Relaxed structures from a DFT study of a neutral Ga atom on Si's site in clean Si(001)-2×1, strained by −1.5% in its plane

They can include metastable forms and reference structures, such as a clean host or a free molecule. Learned potentials proposed many of the starting structures, and made any amorphous part.

A slab (GaH32Si223, net moment 0.8 μB), relaxed in r2SCAN+rVV10 with the first 64 atoms held:
256
Lattice="15.1441 0 0 0 15.1441 0 0 0 32.5" pbc="T T F"
H 1.122 1.893 6
H 2.664 1.893 6
H 4.908 1.893 6
H 6.45 1.893 6
H 8.694 1.893 6
H 10.236 1.893 6
H 12.48 1.893 6
H 14.022 1.893 6
H 1.122 5.679 6
H 2.664 5.679 6
H 4.908 5.679 6
H 6.45 5.679 6
H 8.694 5.679 6
H 10.236 5.679 6
H 12.48 5.679 6
H 14.022 5.679 6
H 1.122 9.465 6
H 2.664 9.465 6
H 4.908 9.465 6
H 6.45 9.465 6
H 8.694 9.465 6
H 10.236 9.465 6
H 12.48 9.465 6
H 14.022 9.465 6
H 1.122 13.251 6
H 2.664 13.251 6
H 4.908 13.251 6
H 6.45 13.251 6
H 8.694 13.251 6
H 10.236 13.251 6
H 12.48 13.251 6
H 14.022 13.251 6
Si 0 1.893 6.98
Si 3.786 1.893 6.98
Si 7.572 1.893 6.98
Si 11.358 1.893 6.98
Si 0 5.679 6.98
Si 3.786 5.679 6.98
Si 7.572 5.679 6.98
Si 11.358 5.679 6.98
Si 0 9.465 6.98
Si 3.786 9.465 6.98
Si 7.572 9.465 6.98
Si 11.358 9.465 6.98
Si 0 13.251 6.98
Si 3.786 13.251 6.98
Si 7.572 13.251 6.98
Si 11.358 13.251 6.98
Si 0 0 8.354
Si 3.786 0 8.354
Si 7.572 0 8.354
Si 11.358 0 8.354
Si 0 3.786 8.354
Si 3.786 3.786 8.354
Si 7.572 3.786 8.354
Si 11.358 3.786 8.354
Si 0 7.572 8.354
Si 3.786 7.572 8.354
Si 7.572 7.572 8.354
Si 11.358 7.572 8.354
Si 0 11.358 8.354
Si 3.786 11.358 8.354
Si 7.572 11.358 8.354
Si 11.358 11.358 8.354
Si 5.68 0 9.73
Si 9.465 -0.001 9.723
Si 1.893 3.786 9.723
Si 5.679 3.786 9.731
Si 9.465 3.785 9.723
Si 13.252 3.785 9.73
Si 1.893 7.573 9.723
Si 5.679 7.572 9.731
Si 9.465 7.571 9.724
Si 13.252 7.571 9.73
Si 1.891 11.362 9.72
Si 5.679 11.359 9.73
Si 9.465 11.357 9.723
Si 13.252 11.359 9.729
Si 1.893 15.143 9.721
Si 13.253 15.14 9.728
Si 1.892 1.891 11.09
Si 5.681 1.893 11.108
Si 9.465 1.891 11.094
Si 13.256 1.888 11.102
Si 1.893 5.679 11.093
Si 5.679 5.68 11.108
Si 9.464 5.678 11.095
Si 13.251 5.678 11.107
Si 1.887 9.47 11.087
Si 5.678 9.466 11.108
Si 9.462 9.465 11.095
Si 13.252 9.467 11.104
Si 13.249 13.25 11.109
Si 1.893 13.252 11.095
Si 5.679 13.252 11.109
Si 9.463 13.25 11.096
Si 0.01 1.89 12.475
Si 3.776 1.891 12.47
Si 7.582 1.895 12.478
Si 11.358 1.885 12.466
Si 0.008 5.676 12.477
Si 3.777 5.681 12.476
Si 7.58 5.678 12.478
Si 11.352 5.677 12.475
Si 0.006 9.463 12.475
Si 3.769 9.473 12.465
Si 7.578 9.461 12.478
Si 11.352 9.466 12.47
Si 0.007 13.249 12.476
Si 7.579 13.25 12.478
Si 11.348 13.248 12.478
Si 3.778 13.254 12.478
Si 3.777 3.783 13.844
Si 11.356 3.774 13.838
Si 3.758 7.586 13.837
Si 11.339 7.577 13.842
Si 3.77 0.004 13.853
Si 7.58 0.001 13.854
Si 11.338 -0.001 13.852
Si 0.021 3.782 13.851
Si 7.591 3.787 13.858
Si 0.006 7.57 13.851
Si 7.578 7.57 13.857
Si 0.014 11.356 13.851
Si 3.775 11.36 13.851
Si 7.586 11.355 13.854
Si 11.344 11.354 13.853
Si 0.009 15.141 13.852
Si 5.674 0.008 15.205
Si 5.678 3.797 15.197
Si 9.488 3.787 15.242
Si 13.258 3.782 15.197
Si 5.655 7.572 15.188
Si 9.468 7.558 15.248
Si 13.242 7.565 15.199
Si 5.68 11.357 15.203
Si 13.253 11.353 15.2
Si 13.245 15.14 15.199
Si 1.888 -0.001 15.254
Si 9.458 0 15.256
Si 1.903 3.786 15.253
Si 1.886 7.567 15.253
Si 9.465 11.348 15.257
Si 1.896 11.355 15.253
Si 5.66 5.693 16.545
Si 1.895 1.892 16.638
Si 5.684 1.906 16.569
Si 9.458 1.898 16.64
Si 13.249 1.89 16.564
Si 1.89 5.676 16.644
Si 9.476 5.669 16.624
Si 13.257 5.673 16.565
Si 1.89 9.461 16.637
Si 5.677 9.461 16.565
Si 9.453 9.451 16.64
Si 13.245 9.459 16.564
Si 1.891 13.249 16.639
Si 9.459 13.247 16.64
Si 13.247 13.247 16.564
Si 5.677 13.254 16.565
Si 3.826 1.893 17.977
Si 7.534 1.897 17.991
Si 11.391 1.887 17.973
Si 15.106 1.89 17.973
Si 3.827 5.678 17.967
Ga 7.535 5.67 17.983
Si 11.397 5.668 17.959
Si 15.106 5.67 17.976
Si 3.821 9.458 17.977
Si 7.527 9.462 17.99
Si 11.387 9.452 17.973
Si 15.102 9.459 17.974
Si 3.822 13.25 17.977
Si 11.391 13.245 17.976
Si 15.103 13.245 17.977
Si 7.53 13.25 17.98
Si 7.533 -0.001 19.348
Si 3.826 3.787 19.35
Si 11.381 3.783 19.347
Si 11.427 7.558 19.346
Si 15.106 7.565 19.347
Si 11.384 11.347 19.346
Si 3.814 11.354 19.348
Si 11.437 15.14 19.349
Si 15.107 15.141 19.347
Si 3.867 0 19.352
Si 7.48 3.77 19.384
Si 15.058 3.778 19.354
Si 3.87 7.565 19.353
Si 7.516 7.591 19.375
Si 7.479 11.36 19.351
Si 15.056 11.35 19.35
Si 9.488 0.002 20.605
Si 1.868 3.781 20.604
Si 9.43 3.761 20.617
Si 1.919 7.57 20.605
Si 9.481 7.572 20.608
Si 9.429 11.348 20.605
Si 1.86 11.354 20.606
Si 1.918 15.142 20.606
Si 13.21 3.771 20.832
Si 13.273 7.559 20.827
Si 13.211 11.346 20.832
Si 5.639 11.351 20.839
Si 5.707 15.142 20.84
Si 13.279 15.137 20.832
Si 5.645 3.764 20.852
Si 5.704 7.582 20.854
Si 9.454 5.673 21.949
Si 9.461 13.249 21.945
Si 1.893 1.89 21.961
Si 9.477 1.884 21.98
Si 1.889 5.675 21.954
Si 1.888 9.462 21.96
Si 9.464 9.464 21.97
Si 1.884 13.248 21.955
Si 5.671 5.671 22.249
Si 13.243 5.666 22.243
Si 13.247 9.45 22.244
Si 5.666 13.245 22.25
Si 13.245 13.242 22.241
Si 5.665 1.881 22.271
Si 13.244 1.881 22.253
Si 5.653 9.465 22.268
Si 11.263 1.748 23.538
Si 3.675 1.763 23.532
Si 0.097 1.995 23.51
Si 7.67 1.991 23.523
Si 7.667 5.55 23.511
Si 0.093 5.557 23.505
Si 3.677 5.78 23.513
Si 11.247 5.76 23.501
Si 11.268 9.324 23.527
Si 3.667 9.351 23.533
Si 0.094 9.569 23.509
Si 7.659 9.553 23.514
Si 0.091 13.131 23.507
Si 7.669 13.136 23.5
Si 11.247 13.338 23.496
Si 3.67 13.352 23.515
Si 10.377 11.327 24.245
Si 2.785 3.775 24.255
Si 10.362 3.755 24.258
Si 0.98 7.562 24.251
Si 8.557 7.551 24.252
Si 2.767 11.352 24.262
Si 0.981 15.133 24.256
Si 8.565 15.133 24.258
Si 0.572 3.779 25.002
Si 8.151 3.774 25.015
Si 10.77 7.538 24.999
Si 3.187 7.557 25.012
Si 8.162 11.348 24.978
Si 0.554 11.353 25.011
Si 3.188 15.126 25.02
Si 10.775 15.102 25.02

A slab (GaH32Si223, net moment 0.9 μB), relaxed in r2SCAN+rVV10 with the first 64 atoms held:
256
Lattice="15.1441 0 0 0 15.1441 0 0 0 32.5" pbc="T T F"
H 1.122 1.893 6
H 2.664 1.893 6
H 4.908 1.893 6
H 6.45 1.893 6
H 8.694 1.893 6
H 10.236 1.893 6
H 12.48 1.893 6
H 14.022 1.893 6
H 1.122 5.679 6
H 2.664 5.679 6
H 4.908 5.679 6
H 6.45 5.679 6
H 8.694 5.679 6
H 10.236 5.679 6
H 12.48 5.679 6
H 14.022 5.679 6
H 1.122 9.465 6
H 2.664 9.465 6
H 4.908 9.465 6
H 6.45 9.465 6
H 8.694 9.465 6
H 10.236 9.465 6
H 12.48 9.465 6
H 14.022 9.465 6
H 1.122 13.251 6
H 2.664 13.251 6
H 4.908 13.251 6
H 6.45 13.251 6
H 8.694 13.251 6
H 10.236 13.251 6
H 12.48 13.251 6
H 14.022 13.251 6
Si 0 1.893 6.98
Si 3.786 1.893 6.98
Si 7.572 1.893 6.98
Si 11.358 1.893 6.98
Si 0 5.679 6.98
Si 3.786 5.679 6.98
Si 7.572 5.679 6.98
Si 11.358 5.679 6.98
Si 0 9.465 6.98
Si 3.786 9.465 6.98
Si 7.572 9.465 6.98
Si 11.358 9.465 6.98
Si 0 13.251 6.98
Si 3.786 13.251 6.98
Si 7.572 13.251 6.98
Si 11.358 13.251 6.98
Si 0 0 8.354
Si 3.786 0 8.354
Si 7.572 0 8.354
Si 11.358 0 8.354
Si 0 3.786 8.354
Si 3.786 3.786 8.354
Si 7.572 3.786 8.354
Si 11.358 3.786 8.354
Si 0 7.572 8.354
Si 3.786 7.572 8.354
Si 7.572 7.572 8.354
Si 11.358 7.572 8.354
Si 0 11.358 8.354
Si 3.786 11.358 8.354
Si 7.572 11.358 8.354
Si 11.358 11.358 8.354
Si 1.892 -0.001 9.722
Si 5.679 0 9.73
Si 9.465 -0.001 9.723
Si 1.893 3.786 9.723
Si 5.679 3.786 9.731
Si 9.466 3.785 9.723
Si 13.252 3.784 9.73
Si 1.892 7.572 9.723
Si 5.679 7.572 9.73
Si 9.465 7.571 9.723
Si 13.252 7.571 9.73
Si 1.892 11.361 9.72
Si 5.679 11.359 9.73
Si 9.465 11.357 9.723
Si 13.252 11.359 9.729
Si 13.252 15.14 9.728
Si 1.893 1.891 11.091
Si 5.681 1.893 11.108
Si 9.465 1.891 11.094
Si 13.256 1.888 11.102
Si 1.892 5.679 11.093
Si 5.679 5.679 11.108
Si 9.464 5.678 11.095
Si 13.251 5.678 11.106
Si 1.887 9.47 11.088
Si 5.678 9.466 11.107
Si 9.462 9.465 11.094
Si 13.252 9.467 11.103
Si 13.249 13.25 11.109
Si 1.892 13.252 11.095
Si 5.678 13.252 11.109
Si 9.463 13.251 11.096
Si 0.01 1.89 12.475
Si 3.777 1.892 12.471
Si 7.582 1.895 12.477
Si 11.358 1.884 12.466
Si 0.009 5.676 12.476
Si 3.777 5.68 12.475
Si 7.58 5.678 12.477
Si 11.352 5.676 12.474
Si 0.006 9.463 12.475
Si 3.77 9.473 12.465
Si 7.577 9.461 12.477
Si 11.353 9.466 12.469
Si 0.007 13.249 12.476
Si 11.348 13.248 12.478
Si 3.777 13.254 12.477
Si 7.579 13.25 12.478
Si 3.77 3.783 13.845
Si 11.348 3.773 13.837
Si 3.766 7.585 13.836
Si 11.348 7.576 13.841
Si 3.778 0.004 13.853
Si 7.588 0.001 13.854
Si 11.347 -0.001 13.852
Si 0.013 3.782 13.85
Si 7.583 3.787 13.857
Si 0.014 7.57 13.851
Si 7.586 7.569 13.856
Si 0.005 11.355 13.851
Si 3.766 11.36 13.85
Si 7.577 11.355 13.853
Si 11.335 11.354 13.852
Si 0.017 15.141 13.851
Si 5.684 0.008 15.204
Si 5.67 3.796 15.198
Si 9.479 3.786 15.241
Si 13.248 3.781 15.196
Si 5.665 7.57 15.187
Si 9.478 7.558 15.245
Si 13.251 7.565 15.198
Si 5.67 11.357 15.202
Si 13.241 11.352 15.199
Si 13.255 15.14 15.199
Si 1.898 0 15.253
Si 9.468 0.001 15.256
Si 1.892 3.786 15.253
Si 1.897 7.569 15.252
Si 9.454 11.347 15.256
Si 1.885 11.356 15.252
Si 5.662 5.693 16.547
Si 1.895 1.893 16.639
Si 5.685 1.905 16.57
Si 9.459 1.898 16.641
Si 13.25 1.889 16.563
Si 1.891 5.677 16.641
Si 9.476 5.67 16.62
Si 13.256 5.672 16.565
Si 9.451 9.449 16.64
Si 1.888 9.462 16.637
Si 5.673 9.46 16.563
Si 13.242 9.457 16.563
Si 1.891 13.25 16.637
Si 9.459 13.247 16.637
Si 13.247 13.246 16.563
Si 5.676 13.254 16.565
Si 3.827 1.896 17.977
Si 7.535 1.895 17.993
Si 11.393 1.888 17.973
Si 15.107 1.89 17.974
Si 3.826 5.676 17.967
Ga 7.539 5.67 17.983
Si 11.396 5.665 17.959
Si 15.107 5.676 17.975
Si 3.82 9.46 17.976
Si 7.522 9.456 17.987
Si 11.384 9.453 17.973
Si 15.099 9.459 17.973
Si 3.821 13.248 17.977
Si 11.39 13.242 17.974
Si 15.103 13.25 17.975
Si 7.53 13.251 17.979
Si 3.817 0.001 19.348
Si 11.435 3.781 19.35
Si 3.815 7.565 19.349
Si 11.372 7.556 19.343
Si 11.432 11.347 19.347
Si 7.525 11.357 19.345
Si 15.104 11.353 19.344
Si 11.386 15.138 19.345
Si 15.059 -0.001 19.351
Si 3.879 3.789 19.354
Si 7.541 3.768 19.387
Si 15.113 3.783 19.35
Si 7.456 7.589 19.381
Si 15.053 7.567 19.35
Si 3.862 11.354 19.351
Si 7.484 15.14 19.354
Si 1.863 -0.001 20.607
Si 9.496 3.747 20.624
Si 1.927 3.784 20.606
Si 1.859 7.571 20.606
Si 9.417 7.556 20.607
Si 9.481 11.337 20.601
Si 1.913 11.354 20.606
Si 9.434 15.132 20.608
Si 13.28 3.779 20.831
Si 13.204 7.562 20.827
Si 5.702 11.351 20.84
Si 13.275 11.351 20.829
Si 5.641 15.142 20.839
Si 13.213 15.14 20.831
Si 5.714 3.767 20.853
Si 5.631 7.582 20.855
Si 9.451 13.232 21.948
Si 1.894 1.892 21.96
Si 9.482 1.864 21.985
Si 1.888 5.677 21.958
Si 9.458 5.658 21.956
Si 1.886 9.463 21.96
Si 9.459 9.451 21.962
Si 1.884 13.248 21.955
Si 13.248 1.888 22.249
Si 13.243 5.672 22.244
Si 13.246 9.456 22.241
Si 13.245 13.245 22.239
Si 5.666 1.884 22.27
Si 5.671 5.673 22.253
Si 5.651 9.466 22.268
Si 5.664 13.248 22.251
Si 0.098 1.773 23.509
Si 7.67 1.767 23.52
Si 3.675 1.995 23.531
Si 11.273 2 23.544
Si 3.678 5.567 23.518
Si 11.251 5.559 23.512
Si 0.093 5.783 23.507
Si 7.668 5.772 23.516
Si 0.091 9.343 23.51
Si 7.658 9.336 23.513
Si 3.663 9.584 23.531
Si 11.257 9.562 23.509
Si 3.668 13.136 23.517
Si 11.248 13.147 23.492
Si 0.09 13.355 23.505
Si 7.662 13.352 23.506
Si 8.543 11.344 24.244
Si 10.37 0.004 24.264
Si 0.978 3.779 24.256
Si 8.564 3.772 24.259
Si 2.781 7.57 24.259
Si 10.363 7.561 24.255
Si 0.973 11.351 24.255
Si 2.774 15.138 24.263
Si 3.188 3.786 25.012
Si 10.776 3.788 25.022
Si 0.567 7.563 25.006
Si 8.152 7.558 25.006
Si 3.178 11.363 25.025
Si 10.76 11.358 24.968
Si 0.561 15.134 25.007
Si 8.153 15.127 25.011

A slab (GaH32Si223, net moment 0.7 μB), relaxed in r2SCAN+rVV10 with the first 64 atoms held:
256
Lattice="15.1441 0 0 0 15.1441 0 0 0 32.5" pbc="T T F"
H 1.122 1.893 6
H 2.664 1.893 6
H 4.908 1.893 6
H 6.45 1.893 6
H 8.694 1.893 6
H 10.236 1.893 6
H 12.48 1.893 6
H 14.022 1.893 6
H 1.122 5.679 6
H 2.664 5.679 6
H 4.908 5.679 6
H 6.45 5.679 6
H 8.694 5.679 6
H 10.236 5.679 6
H 12.48 5.679 6
H 14.022 5.679 6
H 1.122 9.465 6
H 2.664 9.465 6
H 4.908 9.465 6
H 6.45 9.465 6
H 8.694 9.465 6
H 10.236 9.465 6
H 12.48 9.465 6
H 14.022 9.465 6
H 1.122 13.251 6
H 2.664 13.251 6
H 4.908 13.251 6
H 6.45 13.251 6
H 8.694 13.251 6
H 10.236 13.251 6
H 12.48 13.251 6
H 14.022 13.251 6
Si 0 1.893 6.98
Si 3.786 1.893 6.98
Si 7.572 1.893 6.98
Si 11.358 1.893 6.98
Si 0 5.679 6.98
Si 3.786 5.679 6.98
Si 7.572 5.679 6.98
Si 11.358 5.679 6.98
Si 0 9.465 6.98
Si 3.786 9.465 6.98
Si 7.572 9.465 6.98
Si 11.358 9.465 6.98
Si 0 13.251 6.98
Si 3.786 13.251 6.98
Si 7.572 13.251 6.98
Si 11.358 13.251 6.98
Si 0 0 8.354
Si 3.786 0 8.354
Si 7.572 0 8.354
Si 11.358 0 8.354
Si 0 3.786 8.354
Si 3.786 3.786 8.354
Si 7.572 3.786 8.354
Si 11.358 3.786 8.354
Si 0 7.572 8.354
Si 3.786 7.572 8.354
Si 7.572 7.572 8.354
Si 11.358 7.572 8.354
Si 0 11.358 8.354
Si 3.786 11.358 8.354
Si 7.572 11.358 8.354
Si 11.358 11.358 8.354
Si 1.893 0.002 9.724
Si 5.679 0.003 9.731
Si 13.251 -0.001 9.731
Si 1.894 3.79 9.725
Si 5.676 3.788 9.726
Si 9.472 3.779 9.715
Si 13.251 3.787 9.732
Si 1.893 7.573 9.725
Si 5.679 7.575 9.733
Si 9.465 7.569 9.726
Si 13.251 7.571 9.732
Si 1.893 11.358 9.724
Si 5.673 11.365 9.723
Si 9.469 11.356 9.719
Si 13.251 11.355 9.732
Si 9.465 15.141 9.724
Si 1.895 1.896 11.095
Si 5.682 1.898 11.111
Si 9.465 1.891 11.096
Si 13.252 1.893 11.108
Si 1.9 5.682 11.099
Si 5.69 5.675 11.106
Si 9.465 5.663 11.086
Si 13.25 5.679 11.112
Si 1.893 9.466 11.098
Si 5.68 9.481 11.1
Si 9.454 9.469 11.093
Si 13.243 9.463 11.113
Si 9.463 13.246 11.097
Si 13.25 13.249 11.108
Si 1.892 13.252 11.095
Si 5.679 13.253 11.11
Si 0.009 1.894 12.476
Si 3.78 1.899 12.477
Si 7.582 1.89 12.481
Si 11.352 1.893 12.477
Si 0.011 5.681 12.477
Si 3.789 5.691 12.479
Si 7.591 5.669 12.456
Si 11.346 5.682 12.478
Si 0.005 9.463 12.477
Si 3.781 9.465 12.477
Si 7.569 9.474 12.457
Si 11.338 9.456 12.48
Si 11.349 13.247 12.478
Si 0.007 13.25 12.477
Si 3.777 13.254 12.477
Si 7.578 13.253 12.481
Si 7.587 3.791 13.842
Si 7.577 11.351 13.843
Si 0.018 0 13.851
Si 3.778 0.005 13.851
Si 7.59 -0.001 13.855
Si 0.012 3.787 13.852
Si 3.775 3.795 13.852
Si 11.342 3.787 13.852
Si 0.018 7.572 13.855
Si 3.777 7.579 13.866
Ga 7.597 7.57 13.865
Si 11.348 7.568 13.868
Si 0.006 11.357 13.852
Si 3.768 11.359 13.852
Si 11.336 11.352 13.852
Si 11.35 15.142 13.851
Si 5.684 0.005 15.202
Si 13.257 -0.001 15.201
Si 5.682 3.801 15.198
Si 13.248 3.786 15.201
Si 5.668 7.586 15.221
Si 13.26 7.57 15.2
Si 5.674 11.355 15.201
Si 13.242 11.355 15.2
Si 1.899 0.003 15.253
Si 1.893 3.79 15.253
Si 9.461 3.791 15.253
Si 1.894 7.576 15.253
Si 9.489 7.561 15.282
Si 9.453 11.344 15.251
Si 1.887 11.36 15.253
Si 9.472 15.141 15.254
Si 1.895 1.897 16.638
Si 5.682 1.904 16.562
Si 9.469 1.895 16.637
Si 13.253 1.893 16.565
Si 1.898 5.683 16.64
Si 5.673 5.693 16.571
Si 13.254 5.678 16.567
Si 1.892 9.468 16.642
Si 5.659 9.466 16.579
Si 9.476 9.456 16.649
Si 13.247 9.463 16.567
Si 9.465 13.242 16.635
Si 13.25 13.249 16.564
Si 1.892 13.253 16.638
Si 5.678 13.251 16.564
Si 9.489 5.677 16.655
Si 3.827 1.899 17.976
Si 7.537 1.896 17.974
Si 11.399 1.892 17.978
Si 15.109 1.894 17.977
Si 3.825 5.675 17.986
Si 7.539 5.683 17.971
Si 11.408 5.663 17.994
Si 15.111 5.68 17.977
Si 3.815 9.481 17.993
Si 7.532 9.464 17.971
Si 11.398 9.471 17.989
Si 15.104 9.467 17.978
Si 11.395 13.246 17.976
Si 3.823 13.253 17.977
Si 7.535 13.251 17.974
Si 15.106 13.254 17.976
Si 3.82 0.004 19.348
Si 7.49 0.001 19.349
Si 7.543 3.791 19.347
Si 7.538 11.356 19.347
Si 11.393 15.141 19.349
Si 15.061 0.001 19.353
Si 3.869 3.785 19.361
Si 11.454 3.776 19.366
Si 15.114 3.787 19.352
Si 3.819 7.575 19.351
Si 7.49 7.573 19.35
Si 11.395 7.569 19.352
Si 15.061 7.573 19.352
Si 3.862 11.369 19.365
Si 11.448 11.361 19.362
Si 15.11 11.361 19.351
Si 1.865 0.004 20.608
Si 1.921 3.787 20.615
Si 9.497 3.785 20.608
Si 1.865 7.576 20.61
Si 9.438 7.57 20.607
Si 1.916 11.368 20.617
Si 9.493 11.358 20.608
Si 9.438 15.142 20.606
Si 5.648 0.002 20.834
Si 13.22 -0.001 20.838
Si 5.716 3.788 20.836
Si 13.293 3.781 20.847
Si 5.648 7.574 20.835
Si 13.221 7.571 20.839
Si 5.713 11.362 20.837
Si 13.288 11.362 20.845
Si 1.892 1.894 21.963
Si 9.467 1.891 21.957
Si 1.894 5.683 21.962
Si 9.468 5.678 21.96
Si 1.893 9.47 21.96
Si 9.466 9.464 21.957
Si 1.89 13.26 21.967
Si 9.465 13.251 21.96
Si 5.683 1.894 22.249
Si 5.681 9.467 22.249
Si 13.257 1.889 22.258
Si 5.682 5.681 22.25
Si 13.255 5.679 22.254
Si 13.254 9.465 22.253
Si 5.681 13.254 22.251
Si 13.255 13.254 22.257
Si 0.105 1.779 23.523
Si 7.677 1.783 23.511
Si 3.688 2.006 23.512
Si 11.257 2.003 23.513
Si 3.688 5.569 23.515
Si 11.259 5.567 23.516
Si 0.104 5.792 23.519
Si 7.675 5.794 23.516
Si 0.103 9.354 23.518
Si 7.675 9.355 23.512
Si 3.686 9.578 23.511
Si 11.257 9.576 23.512
Si 3.688 13.142 23.516
Si 11.257 13.139 23.515
Si 0.102 13.367 23.525
Si 7.674 13.366 23.516
Si 2.8 0.002 24.258
Si 10.366 0 24.256
Si 0.993 3.787 24.259
Si 8.565 3.789 24.254
Si 2.799 7.573 24.256
Si 10.367 7.572 24.255
Si 0.992 11.359 24.258
Si 8.563 11.36 24.254
Si 0.59 0.002 25.021
Si 8.155 0.004 25.01
Si 3.206 3.786 25.009
Si 10.777 3.784 25.009
Si 0.588 7.574 25.013
Si 8.155 7.575 25.011
Si 3.206 11.358 25.009
Si 10.775 11.357 25.008
